Relaxed point defects in Ba11Te3S6F4 (R-3m)

Each is one defect in a periodic cell, named by the atoms that it adds and removes. Nearby atoms may have rearranged, and its site needn't be the most stable one. Unless it was free, the lattice is the bulk crystal's, which may come from another functional.

One F vacancy (Ba44F15S24Te12, charge +1), loosely relaxed in r2SCAN+rVV10:
95
Lattice="-9.1783 0 0 -4.5891 -7.9486 0 -4.5891 -2.6495 41.6602" pbc="T T T"
Te -6.882 -3.974 0.003
Te -2.295 -3.973 0.003
Te -4.587 -0.001 0.003
Te -0.001 0 0.003
Ba -9.173 -5.291 2.163
Ba -4.582 -5.296 2.159
Ba -6.882 -1.318 2.16
Ba -2.284 -1.319 2.16
Te -11.47 -6.618 4.347
Te -6.877 -6.618 4.348
Te -9.174 -2.643 4.348
Te -4.584 -2.644 4.347
Ba -13.755 -7.936 6.469
Ba -9.167 -7.934 6.469
Ba -11.459 -3.961 6.467
Ba -6.872 -3.959 6.469
S -9.175 -5.293 8.346
S -4.585 -5.296 8.352
S -6.882 -1.317 8.353
S -2.291 -1.318 8.352
Ba -11.453 -6.607 10.092
Ba -6.884 -6.606 10.093
Ba -9.167 -2.65 10.093
Ba -4.583 -2.64 10.104
S -13.764 -7.944 11.978
S -9.176 -7.95 12
S -11.474 -3.967 11.999
S -6.881 -3.97 11.997
Ba -4.58 -5.312 13.714
Ba -6.896 -1.303 13.712
Ba -2.265 -1.302 13.714
Ba -9.169 -5.29 13.751
S -4.589 -2.647 15.528
S -11.434 -6.6 15.666
S -6.92 -6.599 15.671
S -9.177 -2.691 15.671
Ba -9.17 -8.08 17.315
Ba -11.587 -3.896 17.315
Ba -6.754 -3.896 17.315
Ba -13.757 -7.939 17.389
F -4.585 -5.254 18.192
F -2.345 -1.353 18.192
F -6.844 -1.342 18.19
F -9.171 -7.802 19.91
F -11.342 -4.038 19.912
F -7.009 -4.042 19.907
F -13.765 -7.947 20.012
Ba -16.048 -9.267 20.836
Ba -11.491 -9.266 20.836
Ba -13.768 -5.32 20.837
Ba -9.177 -5.298 20.956
F -4.597 -2.656 21.505
F -11.477 -6.626 21.615
F -6.892 -6.625 21.619
F -9.183 -2.656 21.621
F -16.068 -9.277 23.416
F -11.464 -9.276 23.416
F -13.765 -5.292 23.416
F -9.178 -5.3 23.457
Ba -11.497 -6.642 24.32
Ba -6.879 -6.642 24.321
Ba -4.598 -2.659 24.275
Ba -9.188 -2.643 24.321
S -13.769 -7.951 26.079
S -9.18 -7.96 26.06
S -11.482 -3.973 26.061
S -6.878 -3.973 26.062
Ba -16.076 -9.285 27.925
Ba -11.474 -9.284 27.925
Ba -13.774 -5.302 27.925
Ba -9.186 -5.308 27.915
S -11.475 -6.628 29.696
S -6.89 -6.628 29.695
S -9.183 -2.656 29.695
S -4.594 -2.655 29.706
Ba -13.774 -7.957 31.546
Ba -9.186 -7.955 31.551
Ba -11.478 -3.985 31.55
Ba -6.894 -3.985 31.551
S -16.066 -9.281 33.339
S -11.479 -9.281 33.34
S -13.773 -5.307 33.34
S -9.184 -5.306 33.342
Ba -11.482 -6.635 35.17
Ba -6.895 -6.634 35.17
Ba -9.188 -2.661 35.17
Ba -4.599 -2.66 35.17
Te -13.77 -7.954 37.336
Te -9.183 -7.954 37.333
Te -11.476 -3.98 37.335
Te -6.888 -3.978 37.334
Ba -16.065 -9.274 39.48
Ba -11.471 -9.274 39.48
Ba -13.767 -5.299 39.48
Ba -9.178 -5.302 39.479

One S vacancy (Ba44F16S23Te12, charge +2), relaxed in r2SCAN+rVV10:
95
Lattice="-9.1783 0 0 -4.5891 -7.9486 0 -4.5891 -2.6495 41.6602" pbc="T T T"
Te -11.468 -3.969 0.037
Te -6.898 -3.98 0.024
Te -4.585 -0.006 0.043
Ba -9.168 -5.293 2.12
Ba -4.58 -5.315 2.056
Ba -6.907 -1.297 2.058
Ba -2.228 -1.282 2.064
Te -4.567 -2.625 4.246
Te -11.473 -6.619 4.385
Te -6.897 -6.599 4.416
Te -9.168 -2.681 4.424
Ba -9.17 -8.067 6.384
Ba -11.591 -3.891 6.383
Ba -6.702 -3.864 6.369
Ba -13.758 -7.939 6.515
S -4.581 -5.294 8.332
S -6.876 -1.314 8.329
S -2.301 -1.321 8.322
Ba -4.589 -2.645 10.175
Ba -11.612 -6.702 10.29
Ba -6.765 -6.69 10.273
Ba -9.178 -2.514 10.268
S -9.175 -7.895 11.853
S -11.431 -3.992 11.856
S -6.915 -3.988 11.867
S -13.777 -7.953 11.984
Ba -9.183 -5.301 13.834
Ba -4.599 -5.282 13.883
Ba -6.873 -1.341 13.882
Ba -2.324 -1.341 13.883
S -11.474 -6.622 15.535
S -6.882 -6.626 15.534
S -9.181 -2.643 15.533
S -4.593 -2.65 15.554
Ba -13.763 -7.943 17.449
Ba -9.176 -7.935 17.461
Ba -11.462 -3.974 17.461
Ba -6.889 -3.974 17.463
F -9.177 -5.295 18.167
F -4.59 -5.292 18.16
F -6.881 -1.325 18.16
F -2.297 -1.324 18.159
F -13.762 -7.944 20.021
F -9.173 -7.941 20.028
F -11.465 -3.971 20.028
F -6.881 -3.971 20.029
Ba -16.062 -9.272 20.877
Ba -11.474 -9.272 20.878
Ba -13.768 -5.299 20.878
Ba -9.179 -5.298 20.885
F -11.48 -6.628 21.61
F -6.889 -6.628 21.61
F -9.184 -2.652 21.61
F -4.595 -2.653 21.608
F -16.064 -9.274 23.453
F -11.475 -9.275 23.453
F -13.77 -5.3 23.453
F -9.18 -5.3 23.457
Ba -11.485 -6.633 24.303
Ba -6.894 -6.633 24.302
Ba -9.189 -2.658 24.302
Ba -4.6 -2.658 24.301
S -13.772 -7.952 26.083
S -9.182 -7.951 26.082
S -11.477 -3.977 26.082
S -6.888 -3.978 26.081
Ba -16.069 -9.279 27.893
Ba -11.478 -9.28 27.893
Ba -13.774 -5.303 27.893
Ba -9.184 -5.304 27.893
S -11.481 -6.631 29.728
S -6.89 -6.63 29.728
S -9.185 -2.656 29.728
S -4.597 -2.656 29.725
Ba -13.773 -7.953 31.507
Ba -9.183 -7.957 31.503
Ba -11.481 -3.977 31.504
Ba -6.885 -3.977 31.504
S -16.075 -9.284 33.375
S -11.482 -9.283 33.376
S -13.778 -5.309 33.376
S -9.188 -5.308 33.369
Ba -11.474 -6.626 35.098
Ba -6.892 -6.629 35.097
Ba -9.186 -2.656 35.096
Ba -4.596 -2.657 35.105
Te -13.773 -7.952 37.322
Te -9.182 -7.954 37.348
Te -11.474 -3.979 37.347
Te -6.901 -3.985 37.341
Ba -16.033 -9.257 39.423
Ba -11.48 -9.262 39.419
Ba -13.761 -5.301 39.417
Ba -9.175 -5.295 39.447
Te -9.172 -10.59 41.629

One Te vacancy (Ba44F16S24Te11, charge +2), relaxed in r2SCAN+rVV10:
95
Lattice="-9.1783 0 0 -4.5891 -7.9486 0 -4.5891 -2.6495 41.6602" pbc="T T T"
Te -9.183 -7.948 0.001
Te -6.885 -3.975 0
Te -2.296 -3.971 0
Ba -9.186 -5.301 2.198
Ba -4.595 -5.23 2.297
Ba -6.816 -1.373 2.304
Ba -2.424 -1.396 2.33
Te -11.47 -6.62 4.302
Te -6.869 -6.628 4.285
Te -9.18 -2.621 4.28
Te -4.609 -2.664 4.373
Ba -13.767 -7.943 6.592
Ba -9.179 -7.933 6.623
Ba -11.459 -3.98 6.623
Ba -6.914 -3.986 6.624
S -9.177 -5.294 8.294
S -4.586 -5.284 8.268
S -6.878 -1.318 8.269
S -2.283 -1.313 8.274
Ba -11.484 -6.627 10.22
Ba -6.883 -6.626 10.222
Ba -9.182 -2.644 10.222
Ba -4.593 -2.648 10.209
S -13.764 -7.942 11.93
S -9.175 -7.941 11.919
S -11.47 -3.967 11.92
S -6.877 -3.966 11.921
Ba -9.18 -5.297 13.824
Ba -4.59 -5.294 13.829
Ba -6.882 -1.325 13.829
Ba -2.299 -1.325 13.829
S -11.47 -6.619 15.563
S -6.882 -6.619 15.563
S -9.176 -2.645 15.563
S -4.587 -2.645 15.566
Ba -13.76 -7.94 17.412
Ba -9.171 -7.94 17.413
Ba -11.465 -3.966 17.413
Ba -6.877 -3.966 17.412
F -9.175 -5.295 18.19
F -4.587 -5.295 18.189
F -6.881 -1.321 18.189
F -2.292 -1.321 18.19
F -13.762 -7.944 20.036
F -9.173 -7.944 20.037
F -11.467 -3.97 20.037
F -6.878 -3.97 20.036
Ba -9.178 -5.299 20.828
Ba -4.589 -5.299 20.828
Ba -6.884 -1.324 20.828
Ba -2.295 -1.324 20.828
F -11.479 -6.628 21.62
F -6.889 -6.628 21.62
F -9.184 -2.654 21.62
F -4.595 -2.654 21.62
F -16.066 -9.276 23.466
F -11.476 -9.276 23.467
F -13.771 -5.302 23.467
F -9.182 -5.302 23.467
Ba -11.481 -6.631 24.244
Ba -6.893 -6.631 24.244
Ba -9.187 -2.658 24.244
Ba -4.598 -2.657 24.245
S -13.771 -7.952 26.09
S -9.182 -7.952 26.095
S -11.476 -3.977 26.095
S -6.888 -3.977 26.094
Ba -16.059 -9.271 27.828
Ba -11.476 -9.272 27.828
Ba -13.768 -5.303 27.828
Ba -9.179 -5.3 27.833
S -11.482 -6.631 29.736
S -6.889 -6.629 29.737
S -9.184 -2.655 29.738
S -4.595 -2.655 29.728
Ba -9.177 -7.951 31.435
Ba -13.767 -7.948 31.448
Ba -11.476 -3.971 31.436
Ba -6.877 -3.97 31.436
S -16.077 -9.284 33.385
S -11.482 -9.277 33.389
S -13.775 -5.311 33.391
S -9.182 -5.303 33.364
Ba -11.445 -6.607 35.034
Ba -6.903 -6.616 35.036
Ba -9.18 -2.666 35.035
Ba -4.594 -2.653 35.068
Te -13.751 -7.934 37.283
Te -9.183 -7.975 37.376
Te -11.492 -3.965 37.37
Te -6.888 -3.978 37.354
Ba -15.942 -9.2 39.33
Ba -11.542 -9.227 39.357
Ba -13.761 -5.363 39.362
Ba -9.176 -5.294 39.46

One Ba vacancy (Ba43F16S24Te12, charge -2), relaxed in r2SCAN+rVV10:
95
Lattice="-9.1783 0 0 -4.5891 -7.9486 0 -4.5891 -2.6495 41.6602" pbc="T T T"
Te -11.472 -3.975 -0.002
Te -6.882 -3.974 -0.002
Te -9.177 0 -0.001
Te -4.589 0 -0.002
Ba -9.175 -5.298 2.166
Ba -4.586 -5.297 2.167
Ba -6.88 -1.324 2.167
Ba -2.293 -1.323 2.166
Te -11.463 -6.617 4.31
Te -6.875 -6.616 4.312
Te -9.169 -2.642 4.313
Te -4.579 -2.642 4.312
Ba -13.757 -7.94 6.533
Ba -9.168 -7.941 6.53
Ba -11.464 -3.967 6.531
Ba -6.873 -3.967 6.53
S -9.166 -5.289 8.247
S -4.577 -5.289 8.249
S -6.871 -1.316 8.249
S -2.283 -1.316 8.249
Ba -4.585 -2.648 10.148
Ba -11.468 -6.621 10.154
Ba -6.881 -6.622 10.154
Ba -9.176 -2.649 10.154
S -13.759 -7.942 11.838
S -9.17 -7.94 11.843
S -11.463 -3.969 11.843
S -6.876 -3.968 11.843
Ba -9.179 -5.301 13.832
Ba -4.588 -5.294 13.788
Ba -6.878 -1.329 13.788
Ba -2.301 -1.33 13.789
S -11.487 -6.632 15.43
S -6.861 -6.632 15.426
S -9.174 -2.625 15.426
S -4.585 -2.647 15.473
Ba -13.76 -7.944 17.345
Ba -9.172 -7.918 17.427
Ba -11.444 -3.983 17.428
Ba -6.899 -3.983 17.427
F -9.171 -5.295 17.763
F -4.586 -5.344 18.061
F -6.922 -1.3 18.061
F -2.245 -1.296 18.063
F -9.176 -8.323 19.892
F -13.759 -7.943 19.861
F -11.796 -3.785 19.894
F -6.552 -3.784 19.897
Ba -13.766 -5.3 20.825
Ba -6.883 -1.325 20.826
Ba -2.295 -1.325 20.827
F -11.801 -6.814 21.754
F -6.56 -6.814 21.756
F -4.592 -2.65 21.791
F -9.179 -2.275 21.757
F -16.109 -9.302 23.589
F -11.433 -9.299 23.59
F -13.769 -5.254 23.59
F -9.183 -5.304 23.891
Ba -11.456 -6.616 24.223
Ba -6.911 -6.615 24.222
Ba -9.182 -2.68 24.222
Ba -4.594 -2.654 24.306
S -13.769 -7.95 26.181
S -9.18 -7.973 26.228
S -11.494 -3.966 26.228
S -6.866 -3.966 26.225
Ba -9.175 -5.297 27.821
Ba -16.053 -9.268 27.865
Ba -11.477 -9.269 27.865
Ba -13.765 -5.305 27.867
S -11.478 -6.63 29.809
S -6.891 -6.63 29.809
S -9.184 -2.658 29.81
S -4.595 -2.656 29.814
Ba -13.769 -7.95 31.503
Ba -9.179 -7.95 31.497
Ba -11.473 -3.977 31.498
Ba -6.885 -3.977 31.498
S -16.07 -9.283 33.406
S -11.483 -9.283 33.406
S -13.777 -5.31 33.407
S -9.188 -5.31 33.409
Ba -11.482 -6.632 35.128
Ba -6.89 -6.632 35.128
Ba -9.186 -2.657 35.129
Ba -4.597 -2.659 35.125
Te -13.775 -7.957 37.343
Te -9.185 -7.956 37.342
Te -11.48 -3.982 37.343
Te -6.891 -3.982 37.343
Ba -16.061 -9.275 39.49
Ba -11.475 -9.276 39.49
Ba -13.768 -5.302 39.489
Ba -9.178 -5.3 39.489

One interstitial F atom (Ba44F17S24Te12, charge -1), relaxed in r2SCAN+rVV10:
97
Lattice="-9.1783 0 0 -4.5891 -7.9486 0 -4.5891 -2.6495 41.6602" pbc="T T T"
Ba -9.133 -5.279 2.171
Ba -4.64 -5.29 2.17
Ba -6.896 -1.361 2.167
Ba -2.31 -1.334 2.229
Te -11.46 -6.602 4.076
Te -4.584 -2.64 4.336
Te -6.879 -6.637 4.356
Te -9.186 -2.635 4.352
Ba -6.877 -3.966 6.528
Ba -13.633 -7.867 6.558
Ba -9.297 -7.873 6.557
Ba -11.471 -4.104 6.558
F -11.464 -6.613 7.304
S -2.287 -1.314 8.315
S -9.012 -5.198 8.425
S -4.746 -5.2 8.431
S -6.88 -1.503 8.432
Ba -11.464 -6.612 9.957
Ba -4.576 -2.636 10.148
Ba -6.876 -6.621 10.157
Ba -9.177 -2.635 10.155
S -13.747 -7.934 11.993
S -9.195 -7.933 11.993
S -11.47 -3.991 11.993
S -6.88 -3.968 12.054
Ba -9.182 -5.296 13.747
Ba -4.572 -5.294 13.747
Ba -6.876 -1.306 13.748
Ba -2.287 -1.315 13.742
S -11.473 -6.622 15.637
S -6.884 -6.631 15.62
S -9.187 -2.643 15.619
S -4.58 -2.642 15.619
Ba -13.762 -7.941 17.372
Ba -9.168 -7.94 17.373
Ba -11.465 -3.963 17.373
Ba -6.876 -3.966 17.361
F -9.177 -5.297 18.227
F -4.596 -5.297 18.227
F -6.887 -1.33 18.228
F -2.298 -1.325 18.234
F -13.764 -7.945 20.056
F -9.175 -7.945 20.057
F -11.469 -3.971 20.057
F -6.88 -3.971 20.05
Ba -9.179 -5.299 20.814
Ba -4.592 -5.299 20.814
Ba -6.885 -1.326 20.814
Ba -2.296 -1.325 20.818
F -11.48 -6.629 21.636
F -6.89 -6.628 21.637
F -9.185 -2.654 21.637
F -4.596 -2.654 21.637
F -16.065 -9.275 23.469
F -11.475 -9.275 23.466
F -13.77 -5.301 23.466
F -9.181 -5.301 23.466
Ba -11.482 -6.632 24.258
Ba -6.893 -6.632 24.259
Ba -9.187 -2.658 24.259
Ba -4.599 -2.658 24.259
S -13.77 -7.951 26.079
S -9.18 -7.951 26.077
S -11.475 -3.976 26.078
S -6.886 -3.976 26.078
Ba -16.067 -9.277 27.88
Ba -11.477 -9.277 27.879
Ba -13.772 -5.303 27.879
Ba -9.182 -5.304 27.879
S -11.476 -6.627 29.687
S -6.887 -6.627 29.69
S -9.18 -2.653 29.69
S -4.593 -2.653 29.688
Ba -13.77 -7.952 31.518
Ba -9.186 -7.954 31.516
Ba -11.479 -3.982 31.517
Ba -6.887 -3.98 31.521
S -16.065 -9.277 33.301
S -11.476 -9.277 33.309
S -13.768 -5.305 33.308
S -9.184 -5.305 33.308
Ba -6.893 -6.637 35.149
Ba -9.192 -2.659 35.15
Ba -4.594 -2.659 35.149
Ba -11.486 -6.636 35.159
Te -13.78 -7.957 37.291
Te -9.175 -7.954 37.294
Te -11.475 -3.975 37.296
Te -6.885 -3.975 37.276
Ba -16.069 -9.284 39.529
Ba -11.488 -9.291 39.491
Ba -13.792 -5.305 39.493
Ba -9.164 -5.292 39.496
Te -11.468 -6.615 41.559
Te -6.884 -6.617 41.638
Te -9.169 -2.653 41.636
Te -4.61 -2.659 41.628

One interstitial S atom (Ba44F16S25Te12, charge -2), relaxed in r2SCAN+rVV10:
97
Lattice="-9.1783 0 0 -4.5891 -7.9486 0 -4.5891 -2.6495 41.6602" pbc="T T T"
Ba -9.112 -5.274 2.085
Ba -4.644 -5.301 2.077
Ba -6.905 -1.341 2.071
Ba -2.315 -1.348 2.175
Te -11.441 -6.576 3.85
Te -6.866 -6.604 4.249
Te -4.633 -2.659 4.225
Te -9.135 -2.646 4.24
Ba -13.826 -7.985 6.518
Ba -9.094 -7.997 6.49
Ba -11.475 -3.865 6.473
Ba -6.882 -3.976 6.604
S -11.455 -6.603 7.073
S -8.945 -5.163 8.537
S -4.811 -5.169 8.531
S -6.883 -1.577 8.526
S -2.294 -1.324 8.455
Ba -11.461 -6.61 10.011
Ba -6.874 -6.6 10.216
Ba -9.157 -2.647 10.212
Ba -4.59 -2.646 10.199
S -13.758 -7.942 12.104
S -9.19 -7.94 12.107
S -11.473 -3.985 12.108
S -6.881 -3.97 12.188
Ba -9.185 -5.297 13.788
Ba -4.569 -5.297 13.788
Ba -6.877 -1.301 13.788
Ba -2.287 -1.316 13.78
S -11.477 -6.624 15.727
S -6.887 -6.633 15.712
S -9.189 -2.644 15.712
S -4.584 -2.645 15.711
Ba -13.765 -7.942 17.412
Ba -9.17 -7.942 17.413
Ba -11.467 -3.964 17.413
Ba -6.878 -3.966 17.398
F -9.182 -5.3 18.299
F -4.601 -5.299 18.298
F -6.89 -1.333 18.298
F -2.303 -1.328 18.307
F -13.765 -7.945 20.13
F -9.175 -7.945 20.13
F -11.47 -3.97 20.131
F -6.881 -3.97 20.122
Ba -9.179 -5.298 20.848
Ba -4.592 -5.298 20.847
Ba -6.885 -1.326 20.847
Ba -6.885 -9.273 20.854
F -11.479 -6.627 21.671
F -6.89 -6.626 21.673
F -9.183 -2.653 21.673
F -4.596 -2.653 21.672
F -16.063 -9.273 23.509
F -11.474 -9.273 23.504
F -13.769 -5.299 23.504
F -9.18 -5.299 23.505
Ba -11.482 -6.631 24.273
Ba -6.892 -6.63 24.275
Ba -9.186 -2.656 24.275
Ba -4.599 -2.657 24.274
S -13.769 -7.949 26.087
S -9.18 -7.95 26.085
S -11.475 -3.974 26.085
S -6.885 -3.974 26.088
Ba -16.067 -9.278 27.879
Ba -11.476 -9.276 27.881
Ba -13.77 -5.303 27.881
Ba -9.184 -5.304 27.878
S -11.475 -6.626 29.659
S -6.887 -6.625 29.664
S -9.18 -2.653 29.664
S -4.592 -2.653 29.664
Ba -13.767 -7.952 31.494
Ba -9.188 -7.953 31.495
Ba -11.479 -3.985 31.494
Ba -6.889 -3.981 31.502
S -16.063 -9.276 33.234
S -11.476 -9.275 33.246
S -13.766 -5.305 33.244
S -9.188 -5.307 33.245
Ba -11.489 -6.641 35.118
Ba -6.899 -6.634 35.096
Ba -9.196 -2.666 35.099
Ba -4.595 -2.661 35.1
Te -13.791 -7.962 37.207
Te -9.171 -7.958 37.21
Te -11.477 -3.974 37.212
Te -6.884 -3.971 37.177
Ba -11.491 -9.29 39.421
Ba -13.801 -5.306 39.424
Ba -9.15 -5.29 39.427
Ba -16.076 -9.294 39.489
Te -11.458 -6.6 41.436
Te -6.877 -6.605 41.527
Te -9.144 -2.657 41.523
Te -4.636 -2.67 41.514

One interstitial Ba atom (Ba45F16S24Te12, charge +2), relaxed in r2SCAN+rVV10:
97
Lattice="-9.1783 0 0 -4.5891 -7.9486 0 -4.5891 -2.6495 41.6602" pbc="T T T"
Te -0.262 -0.143 0.004
Ba -11.511 -6.654 0.913
Ba -8.932 -5.166 2.357
Ba -4.879 -5.191 2.418
Ba -6.929 -1.628 2.433
Ba -2.351 -1.37 2.418
Te -11.464 -6.606 4.226
Te -6.907 -6.641 4.522
Te -9.203 -2.664 4.521
Te -4.61 -2.662 4.524
Ba -13.754 -7.941 6.722
Ba -9.213 -7.947 6.731
Ba -11.489 -4.001 6.734
Ba -6.903 -3.987 6.791
S -2.294 -1.317 8.34
S -9.204 -5.31 8.393
S -4.58 -5.307 8.391
S -6.889 -1.311 8.391
Ba -11.486 -6.631 10.333
Ba -6.893 -6.639 10.31
Ba -9.198 -2.649 10.31
Ba -4.589 -2.649 10.31
S -13.777 -7.951 12.005
S -9.175 -7.951 12.003
S -11.475 -3.967 12.003
S -6.885 -3.971 11.982
Ba -9.18 -5.299 13.9
Ba -4.597 -5.299 13.901
Ba -6.889 -1.33 13.901
Ba -2.3 -1.327 13.908
S -11.474 -6.622 15.606
S -6.886 -6.621 15.612
S -9.178 -2.65 15.612
S -4.593 -2.65 15.612
Ba -13.762 -7.942 17.451
Ba -9.174 -7.942 17.451
Ba -11.468 -3.968 17.451
Ba -6.879 -3.968 17.452
F -9.178 -5.297 18.199
F -4.587 -5.297 18.199
F -6.883 -1.321 18.198
F -2.293 -1.322 18.197
F -13.763 -7.944 20.053
F -9.173 -7.944 20.053
F -11.468 -3.97 20.053
F -6.879 -3.97 20.054
Ba -11.473 -9.273 20.844
Ba -6.884 -9.273 20.843
Ba -9.179 -5.299 20.843
Ba -4.589 -5.299 20.843
F -11.478 -6.627 21.609
F -6.889 -6.627 21.61
F -9.184 -2.653 21.61
F -4.594 -2.653 21.61
F -16.064 -9.274 23.461
F -11.475 -9.275 23.461
F -13.77 -5.299 23.461
F -9.18 -5.3 23.461
Ba -11.48 -6.629 24.237
Ba -6.891 -6.629 24.238
Ba -9.185 -2.655 24.238
Ba -4.597 -2.655 24.238
S -13.767 -7.947 26.058
S -9.18 -7.947 26.057
S -11.474 -3.975 26.057
S -6.885 -3.974 26.062
Ba -16.06 -9.27 27.79
Ba -11.471 -9.267 27.796
Ba -13.763 -5.298 27.796
Ba -9.18 -5.298 27.796
S -11.474 -6.624 29.677
S -6.884 -6.626 29.663
S -9.182 -2.647 29.663
S -4.585 -2.646 29.662
Ba -13.769 -7.946 31.378
Ba -9.165 -7.946 31.376
Ba -11.467 -3.959 31.376
Ba -6.875 -3.965 31.364
S -16.063 -9.274 33.308
S -11.471 -9.275 33.275
S -13.772 -5.294 33.275
S -9.163 -5.288 33.272
Ba -11.454 -6.605 34.908
Ba -6.874 -6.598 34.958
Ba -4.6 -2.652 34.964
Ba -9.153 -2.647 34.959
Te -13.715 -7.913 37.186
Te -9.192 -7.928 37.197
Te -11.463 -3.984 37.2
Te -6.882 -3.97 37.27
Ba -16.005 -9.224 39.044
Ba -11.44 -9.217 39.294
Ba -13.71 -5.282 39.297
Ba -9.179 -5.29 39.316
Te -11.453 -6.602 41.625
Te -6.851 -6.388 41.606
Te -8.947 -2.738 41.618

F in place of one S atom (Ba44F17S23Te12, charge +1), relaxed in r2SCAN+rVV10:
96
Lattice="-9.1783 0 0 -4.5891 -7.9486 0 -4.5891 -2.6495 41.6602" pbc="T T T"
Te -13.74 -7.93 0.042
Te -9.167 -7.949 0.038
Te -6.875 -3.967 0.043
Te -2.29 -3.958 0.035
Ba -9.17 -5.287 2.148
Ba -2.25 -1.291 2.143
Ba -4.568 -5.269 2.167
Ba -6.856 -1.312 2.167
Te -11.461 -6.611 4.386
Te -6.901 -6.599 4.392
Te -9.174 -2.667 4.394
Te -4.505 -2.592 4.419
Ba -6.749 -3.885 6.407
Ba -13.772 -7.941 6.493
Ba -9.183 -7.857 6.569
Ba -11.412 -4.007 6.566
F -9.68 -5.571 8.216
S -4.631 -5.297 8.327
S -6.906 -1.349 8.325
S -2.293 -1.317 8.349
Ba -11.45 -6.606 10.091
Ba -6.828 -6.663 10.189
Ba -4.603 -2.653 10.153
Ba -9.187 -2.584 10.181
S -13.753 -7.94 11.884
S -9.177 -7.916 11.886
S -11.447 -3.982 11.886
S -6.921 -3.992 11.887
Ba -9.185 -5.301 13.797
Ba -4.586 -5.295 13.79
Ba -6.88 -1.323 13.791
Ba -2.301 -1.328 13.799
S -11.479 -6.626 15.547
S -6.876 -6.624 15.54
S -9.177 -2.64 15.541
S -4.588 -2.648 15.534
Ba -13.761 -7.942 17.409
Ba -9.171 -7.94 17.409
Ba -11.465 -3.969 17.41
Ba -6.878 -3.969 17.408
F -9.177 -5.297 18.167
F -4.588 -5.292 18.168
F -6.878 -1.326 18.168
F -2.298 -1.326 18.167
F -13.763 -7.945 20.015
F -9.174 -7.944 20.014
F -11.467 -3.971 20.014
F -6.88 -3.971 20.013
Ba -9.179 -5.299 20.846
Ba -4.59 -5.299 20.845
Ba -6.884 -1.325 20.845
Ba -2.295 -1.325 20.845
F -11.478 -6.628 21.609
F -6.889 -6.628 21.61
F -9.184 -2.654 21.61
F -4.595 -2.654 21.61
F -16.063 -9.275 23.446
F -11.474 -9.275 23.446
F -13.768 -5.3 23.446
F -9.179 -5.3 23.446
Ba -11.482 -6.632 24.282
Ba -6.892 -6.632 24.282
Ba -9.187 -2.658 24.282
Ba -4.598 -2.658 24.282
S -13.768 -7.95 26.077
S -9.179 -7.95 26.077
S -11.474 -3.976 26.078
S -6.885 -3.976 26.078
Ba -16.064 -9.276 27.895
Ba -11.476 -9.276 27.895
Ba -13.77 -5.302 27.895
Ba -9.181 -5.302 27.896
S -11.476 -6.627 29.721
S -6.886 -6.626 29.721
S -9.181 -2.652 29.721
S -4.591 -2.652 29.722
Ba -13.769 -7.95 31.52
Ba -9.179 -7.948 31.522
Ba -11.473 -3.976 31.522
Ba -6.885 -3.976 31.521
S -16.064 -9.276 33.365
S -11.476 -9.276 33.364
S -13.77 -5.303 33.364
S -9.179 -5.301 33.365
Ba -11.472 -6.624 35.141
Ba -6.887 -6.625 35.143
Ba -9.179 -2.653 35.142
Ba -4.591 -2.652 35.141
Te -9.178 -7.95 37.346
Te -13.763 -7.946 37.346
Te -11.474 -3.973 37.346
Te -6.882 -3.974 37.349
Ba -16.047 -9.261 39.475
Ba -11.455 -9.264 39.484
Ba -13.753 -5.283 39.483
Ba -9.17 -5.29 39.475

F in place of one Te atom (Ba44F17S24Te11, charge +1), relaxed in r2SCAN+rVV10:
96
Lattice="-9.1783 0 0 -4.5891 -7.9486 0 -4.5891 -2.6495 41.6602" pbc="T T T"
Te -6.867 -3.966 0.033
Te -2.303 -3.975 0.025
Te -4.587 -0.005 0.024
Ba -9.177 -5.291 2.178
Ba -4.596 -5.272 2.209
Ba -2.369 -1.369 2.249
Ba -6.859 -1.345 2.211
Te -11.48 -6.624 4.311
Te -6.868 -6.627 4.308
Te -4.605 -2.653 4.305
Te -9.179 -2.625 4.302
Ba -13.767 -7.943 6.56
Ba -9.18 -7.944 6.565
Ba -11.471 -3.967 6.562
Ba -6.898 -3.973 6.567
S -9.182 -5.291 8.297
S -4.589 -5.284 8.292
S -6.881 -1.32 8.295
S -2.294 -1.317 8.297
Ba -11.482 -6.623 10.191
Ba -6.886 -6.623 10.19
Ba -9.185 -2.64 10.191
Ba -4.594 -2.643 10.185
S -13.769 -7.94 11.943
S -9.181 -7.94 11.937
S -11.474 -3.967 11.935
S -6.885 -3.965 11.935
Ba -9.183 -5.294 13.814
Ba -4.593 -5.292 13.816
Ba -6.887 -1.32 13.817
Ba -2.301 -1.321 13.815
S -11.475 -6.617 15.579
S -6.887 -6.618 15.577
S -9.182 -2.644 15.576
S -4.592 -2.644 15.578
Ba -13.764 -7.938 17.417
Ba -9.175 -7.938 17.418
Ba -11.469 -3.963 17.417
Ba -6.881 -3.964 17.417
F -9.18 -5.293 18.197
F -4.591 -5.293 18.196
F -6.886 -1.319 18.196
F -2.297 -1.319 18.199
F -13.764 -7.943 20.039
F -9.175 -7.942 20.039
F -11.469 -3.969 20.039
F -6.88 -3.968 20.039
Ba -11.474 -9.272 20.846
Ba -6.885 -9.271 20.846
Ba -9.18 -5.297 20.846
Ba -4.591 -5.297 20.845
F -11.479 -6.626 21.626
F -6.89 -6.626 21.626
F -9.185 -2.652 21.626
F -4.596 -2.652 21.625
F -16.063 -9.273 23.463
F -11.475 -9.273 23.464
F -13.769 -5.299 23.464
F -9.179 -5.298 23.465
Ba -11.481 -6.63 24.278
Ba -6.891 -6.63 24.277
Ba -9.186 -2.655 24.278
Ba -4.597 -2.656 24.276
S -9.179 -7.951 26.097
S -13.768 -7.95 26.099
S -11.475 -3.975 26.097
S -6.883 -3.975 26.098
Ba -16.062 -9.277 27.888
Ba -11.471 -9.276 27.888
Ba -13.766 -5.301 27.889
Ba -9.178 -5.301 27.885
S -11.469 -6.627 29.732
S -6.884 -6.628 29.729
S -9.178 -2.655 29.728
S -4.588 -2.655 29.737
Ba -13.764 -7.952 31.498
Ba -9.173 -7.946 31.513
Ba -11.463 -3.98 31.513
Ba -6.886 -3.981 31.509
S -16.055 -9.275 33.369
S -11.477 -9.279 33.363
S -13.77 -5.309 33.366
S -9.178 -5.307 33.395
Ba -11.497 -6.647 35.144
Ba -6.858 -6.643 35.148
Ba -4.586 -2.651 35.108
Ba -9.175 -2.626 35.147
Te -9.177 -7.947 37.326
Te -11.474 -3.986 37.333
Te -6.878 -3.978 37.343
Te -13.76 -7.95 37.474
Ba -9.165 -5.295 39.417
Ba -16.166 -9.332 39.488
Ba -11.329 -9.335 39.513
Ba -13.752 -5.149 39.518
F -4.572 -2.646 40.539
